Relaxed structures from a DFT study of the aqueous oxidation of the Si-H bond of SiH-H on an edge of a ten-atom cage cut from silicon and capped with H, as on a (100) face (a cluster model of silicon) by H2O2; 3 further explicit waters

They can include metastable forms and fragments. Learned potentials proposed many of the starting structures.

The reactants' complex (24 H, 5 O and 10 Si atoms, singlet), relaxed in B3LYP-D4 in a continuum of water:
39
pbc="F F F"
Si -0.507 -2.56 2.808
Si 0.318 -0.739 4.039
Si -0.961 1.173 3.567
Si -0.861 1.649 1.27
Si -1.711 -0.192 0.089
Si -0.398 -2.091 0.509
Si 1.848 -1.713 -0.058
Si 2.669 0.137 1.131
Si 2.548 -0.334 3.428
Si 1.373 2.039 0.669
H 1.901 3.2 1.438
O -0.803 -1.305 -4.722
O -0.139 -1.552 -3.464
O -0.865 2.419 -3.124
O 1.275 0.729 -3.355
O -2.724 0.496 -3.936
H -1.918 -2.833 3.202
H 0.295 -3.777 3.116
H 0.244 -1.044 5.497
H -0.441 2.329 4.35
H -2.376 0.947 3.973
H -1.682 2.86 0.971
H -3.106 -0.459 0.541
H -1.754 0.105 -1.365
H -0.927 -3.252 -0.264
H 2.649 -2.918 0.299
H 1.992 -1.489 -1.521
H 4.088 0.392 0.746
H 3.084 0.815 4.211
H 3.383 -1.527 3.741
H 1.464 2.373 -0.78
H -1.545 -0.701 -4.462
H 0.451 -0.75 -3.374
H -1.586 1.795 -3.368
H -1.041 2.655 -2.2
H 1.836 0.801 -2.568
H 0.553 1.393 -3.221
H -3.263 0.175 -3.194
H -3.362 0.752 -4.621

The products' complex (24 H, 5 O and 10 Si atoms, singlet), relaxed in B3LYP-D4 in a continuum of water:
39
pbc="F F F"
Si 1.94 -1.675 -3.29
Si 0.686 -2.419 -1.45
Si -1.234 -1.085 -1.233
Si -0.611 1.151 -0.887
Si 0.641 1.878 -2.738
Si 2.571 0.562 -2.966
Si 3.859 0.724 -1.012
Si 2.614 -0.01 0.841
Si 1.999 -2.247 0.487
Si 0.71 1.356 1.049
H -0.508 0.117 2.597
O -2.429 2.55 2.841
O -0.156 1.045 2.438
O -3.763 -1.317 2.216
O -1.147 -1.35 2.935
O -4.152 1.193 1.217
H 1.131 -1.796 -4.535
H 3.154 -2.524 -3.45
H 0.288 -3.843 -1.658
H -2.066 -1.576 -0.103
H -2.048 -1.188 -2.477
H -1.836 1.995 -0.757
H -0.182 1.779 -3.975
H 1.023 3.306 -2.559
H 3.37 1.036 -4.134
H 4.287 2.135 -0.804
H 5.087 -0.108 -1.151
H 3.448 0.094 2.075
H 1.236 -2.763 1.659
H 3.22 -3.089 0.344
H 1.144 2.774 1.181
H -2.233 3.461 2.576
H -1.579 2.061 2.73
H -3.938 -0.416 1.84
H -4.349 -1.387 2.985
H -2.102 -1.374 2.662
H -0.718 -2.066 2.443
H -3.83 1.271 0.306
H -3.528 1.743 1.756

An intermediate (24 H, 5 O and 10 Si atoms, singlet), relaxed in B3LYP-D4 in a continuum of water:
39
pbc="F F F"
Si 2.932 2.917 1.182
Si 0.888 3.294 0.092
Si -0.845 3.236 1.67
Si -0.944 1.08 2.598
Si 1.036 0.904 3.848
Si 2.846 0.888 2.359
Si 2.449 -0.845 0.831
Si 0.447 -0.538 -0.358
Si 0.532 1.548 -1.433
Si -1.508 -0.69 0.946
H -1.563 -1.74 2.008
O -2.339 -1.93 -0.284
O -1.642 -3.203 -0.352
O -0.588 -4.019 -2.727
O -2.694 -0.89 -2.662
O -1.178 -2.05 -4.198
H 3.215 4.036 2.126
H 4.048 2.887 0.192
H 0.946 4.601 -0.631
H -2.119 3.566 0.962
H -0.63 4.327 2.668
H -2.038 1.172 3.629
H 1.074 -0.372 4.624
H 1.222 2.002 4.844
H 4.147 0.661 3.058
H 3.577 -0.933 -0.142
H 2.41 -2.147 1.559
H 0.467 -1.551 -1.456
H -0.751 1.773 -2.165
H 1.616 1.546 -2.46
H -2.709 0.113 0.537
H -2.449 0.045 -2.567
H -2.275 -3.815 0.061
H 0.368 -4.091 -2.577
H -0.969 -3.731 -1.857
H -1.865 -1.496 -3.542
H -2.551 -1.31 -1.75
H -1.67 -2.354 -4.98
H -0.893 -2.89 -3.652
